Relaxed structures: Mn5B3

In Mn5B3, every B atom was replaced by C, Al, P or Ga. Each began in the structure of Mn5B3, and the atoms and the lattice relaxed within its symmetry.

Mn5B3 (I4/mcm), spin-polarized, relaxed in PBEsol:
{"group": "I4/mcm", "cell": {"a": 5.295, "c": 9.844}, "sites": [["B", "4a", 0, 0, 0.25], ["B", "8h", 0.1216, 0.3784, 0], ["Mn", "4c", 0, 0, 0], ["Mn", "16l", 0.1681, 0.3319, 0.3535]]}

Mn5C3 (I4/mcm), relaxed in PBEsol:
{"group": "I4/mcm", "cell": {"a": 4.866, "c": 10.798}, "sites": [["C", "4a", 0, 0, 0.25], ["C", "8h", 0.1127, 0.3873, 0], ["Mn", "4c", 0, 0, 0], ["Mn", "16l", 0.1772, 0.3228, 0.3477]]}

Mn5Al3 (I4/mcm), spin-polarized, relaxed in PBEsol:
{"group": "I4/mcm", "cell": {"a": 6.326, "c": 10.076}, "sites": [["Al", "4a", 0, 0, 0.25], ["Al", "8h", 0.1465, 0.3535, 0], ["Mn", "4c", 0, 0, 0], ["Mn", "16l", 0.1498, 0.3502, 0.3349]]}

Mn5P3 (I4/mcm), spin-polarized, relaxed in PBEsol:
{"group": "I4/mcm", "cell": {"a": 5.77, "c": 10.454}, "sites": [["Mn", "4c", 0, 0, 0], ["Mn", "16l", 0.158, 0.342, 0.3463], ["P", "4a", 0, 0, 0.25], ["P", "8h", 0.1415, 0.3585, 0]]}

Mn5Ga3 (I4/mcm), spin-polarized, relaxed in PBEsol:
{"group": "I4/mcm", "cell": {"a": 6.283, "c": 10.212}, "sites": [["Ga", "4a", 0, 0, 0.25], ["Ga", "8h", 0.1455, 0.3545, 0], ["Mn", "4c", 0, 0, 0], ["Mn", "16l", 0.1508, 0.3492, 0.3356]]}

Mn5C3 (I4/mcm), held on the lattice of Mn5B3, spin-polarized, relaxed in r2SCAN:
{"group": "I4/mcm", "cell": {"a": 5.374, "c": 10.104}, "sites": [["C", "4a", 0, 0, 0.25], ["C", "8h", 0.1415, 0.3585, 0], ["Mn", "4c", 0, 0, 0], ["Mn", "16l", 0.1665, 0.3335, 0.3558]]}

Mn5C3 (I4/mcm), held on the lattice of Mn5B3, spin-polarized, relaxed in PBEsol:
{"group": "I4/mcm", "cell": {"a": 5.295, "c": 9.844}, "sites": [["C", "4a", 0, 0, 0.25], ["C", "8h", 0.1415, 0.3585, 0], ["Mn", "4c", 0, 0, 0], ["Mn", "16l", 0.163, 0.337, 0.3553]]}
